Relaxed structures: NiAl(110) on Ta-ended Ta2N(0001) (ε-Fe2N structure)

The metal film is strained to fit the substrate, and the learned potential PET-MAD placed it. DFT then relaxed the substrate's upper half and the film's two nearest planes, with the rest of the film rigid.

The substrate's slab alone (36 N and 72 Ta atoms), relaxed in r2SCAN+rVV10:
108
Lattice="5.2789 0 0 0 27.4301 0 0 0 27.661" pbc="T T F"
N 2.64 1.524 5.5
N 0.001 3.048 5.5
N 0 6.095 5.5
N 2.64 7.62 5.5
N 2.64 10.667 5.5
N 0.001 12.191 5.5
N 0 15.239 5.5
N 2.64 16.763 5.5
N 2.64 19.81 5.5
N 0.001 21.335 5.5
N 0 24.382 5.5
N 2.64 25.906 5.5
Ta 3.474 0 6.427
Ta 0.903 1.564 6.427
Ta 3.543 3.007 6.427
Ta 0.834 4.572 6.427
Ta 3.543 6.136 6.427
Ta 0.903 7.578 6.427
Ta 3.474 9.143 6.427
Ta 0.903 10.707 6.427
Ta 3.543 12.15 6.427
Ta 0.834 13.715 6.427
Ta 3.543 15.279 6.427
Ta 0.903 16.722 6.427
Ta 3.474 18.287 6.427
Ta 0.903 19.851 6.427
Ta 3.543 21.293 6.427
Ta 0.834 22.858 6.427
Ta 3.543 24.422 6.427
Ta 0.903 25.865 6.427
N 0 0 7.675
N 2.64 4.571 7.675
N 0 9.143 7.675
N 2.64 13.715 7.675
N 0 18.287 7.675
N 2.64 22.858 7.675
Ta 1.759 0 8.859
Ta 4.399 1.523 8.859
Ta 1.76 3.049 8.859
Ta 4.398 4.572 8.859
Ta 1.76 6.095 8.859
Ta 4.399 7.62 8.859
Ta 1.759 9.143 8.859
Ta 4.4 10.667 8.859
Ta 1.76 12.192 8.859
Ta 4.398 13.715 8.859
Ta 1.76 15.238 8.859
Ta 4.399 16.764 8.859
Ta 1.759 18.287 8.859
Ta 4.399 19.81 8.859
Ta 1.76 21.335 8.859
Ta 4.398 22.858 8.859
Ta 1.76 24.382 8.859
Ta 4.399 25.907 8.859
N 2.64 1.524 10.122
N 0 3.047 10.122
N 0 6.096 10.122
N 2.639 7.619 10.122
N 2.64 10.668 10.122
N 0 12.191 10.122
N 0 15.239 10.122
N 2.639 16.762 10.122
N 2.64 19.811 10.122
N 0 21.334 10.122
N 0 24.383 10.122
N 2.639 25.906 10.122
Ta 3.531 0 11.357
Ta 0.874 1.513 11.361
Ta 3.514 3.059 11.361
Ta 0.892 4.571 11.357
Ta 3.514 6.084 11.361
Ta 0.874 7.63 11.361
Ta 3.531 9.143 11.357
Ta 0.874 10.656 11.361
Ta 3.514 12.202 11.361
Ta 0.892 13.715 11.357
Ta 3.514 15.228 11.361
Ta 0.874 16.774 11.361
Ta 3.531 18.286 11.357
Ta 0.874 19.799 11.361
Ta 3.514 21.345 11.361
Ta 0.892 22.858 11.357
Ta 3.514 24.371 11.361
Ta 0.874 25.917 11.361
N 5.274 0 12.604
N 2.635 4.572 12.604
N 5.274 9.143 12.604
N 2.635 13.715 12.604
N 5.274 18.287 12.604
N 2.635 22.858 12.604
Ta 1.832 0 13.73
Ta 4.347 1.597 13.721
Ta 1.708 2.974 13.722
Ta 4.471 4.572 13.73
Ta 1.708 6.169 13.721
Ta 4.347 7.546 13.722
Ta 1.832 9.143 13.73
Ta 4.347 10.74 13.721
Ta 1.708 12.118 13.722
Ta 4.471 13.715 13.73
Ta 1.708 15.312 13.721
Ta 4.347 16.69 13.722
Ta 1.832 18.287 13.73
Ta 4.347 19.884 13.721
Ta 1.708 21.261 13.722
Ta 4.471 22.858 13.73
Ta 1.708 24.456 13.721
Ta 4.347 25.833 13.722

The strained film alone (48 Al and 48 Ni atoms), relaxed in r2SCAN+rVV10:
96
Lattice="5.2789 0 0 0 27.4301 0 0 0 27.661" pbc="T T F"
Al 0.722 0.542 16.008
Al 4.241 2.828 16.008
Al 2.482 5.114 16.008
Al 0.722 7.4 16.008
Al 4.242 9.685 16.008
Al 2.482 11.971 16.008
Al 0.722 14.257 16.008
Al 4.242 16.543 16.008
Al 2.482 18.829 16.008
Al 0.722 21.115 16.008
Al 4.242 23.401 16.008
Al 2.482 25.686 16.008
Ni 3.362 0.542 16.166
Ni 1.602 2.828 16.166
Ni 5.121 5.114 16.166
Ni 3.362 7.4 16.166
Ni 1.602 9.685 16.166
Ni 5.121 11.971 16.166
Ni 3.362 14.257 16.166
Ni 1.602 16.543 16.166
Ni 5.121 18.829 16.166
Ni 3.362 21.115 16.166
Ni 1.602 23.401 16.166
Ni 5.121 25.686 16.166
Al 2.482 1.685 18.058
Ni 5.121 1.685 18.08
Al 0.722 3.971 18.058
Ni 3.362 3.971 18.08
Ni 1.602 6.257 18.08
Al 4.241 6.257 18.058
Al 2.482 8.543 18.058
Ni 5.121 8.543 18.08
Al 0.722 10.828 18.058
Ni 3.362 10.828 18.08
Ni 1.602 13.114 18.08
Al 4.242 13.114 18.058
Al 2.482 15.4 18.058
Ni 5.121 15.4 18.08
Al 0.722 17.686 18.058
Ni 3.362 17.686 18.08
Ni 1.602 19.972 18.08
Al 4.242 19.972 18.058
Al 2.482 22.258 18.058
Ni 5.121 22.258 18.08
Al 0.722 24.543 18.058
Ni 3.361 24.544 18.08
Ni 1.602 26.829 18.08
Al 4.242 26.829 18.058
Al 0.723 0.543 20.052
Ni 3.362 0.543 20.052
Ni 1.603 2.829 20.052
Al 4.242 2.829 20.052
Al 2.483 5.114 20.052
Ni 5.122 5.114 20.052
Al 0.723 7.4 20.052
Ni 3.362 7.4 20.052
Ni 1.603 9.686 20.052
Al 4.242 9.686 20.052
Al 2.483 11.972 20.052
Ni 5.122 11.972 20.052
Al 0.723 14.258 20.052
Ni 3.362 14.258 20.052
Ni 1.603 16.544 20.052
Al 4.242 16.544 20.052
Al 2.483 18.829 20.052
Ni 5.122 18.829 20.052
Al 0.723 21.115 20.052
Ni 3.362 21.115 20.052
Ni 1.603 23.401 20.052
Al 4.242 23.401 20.052
Al 2.483 25.687 20.052
Ni 5.122 25.687 20.052
Al 2.483 1.686 22.073
Ni 5.122 1.686 22.073
Al 0.723 3.972 22.073
Ni 3.362 3.971 22.073
Ni 1.603 6.257 22.073
Al 4.242 6.257 22.073
Al 2.483 8.543 22.073
Ni 5.122 8.543 22.073
Al 0.723 10.829 22.073
Ni 3.362 10.829 22.073
Ni 1.603 13.115 22.073
Al 4.242 13.115 22.073
Al 2.483 15.401 22.073
Ni 5.122 15.401 22.073
Al 0.723 17.687 22.073
Ni 3.362 17.687 22.073
Ni 1.603 19.972 22.073
Al 4.242 19.972 22.073
Al 2.483 22.258 22.073
Ni 5.122 22.258 22.073
Al 0.723 24.544 22.073
Ni 3.362 24.544 22.073
Ni 1.603 26.83 22.073
Al 4.242 26.83 22.073
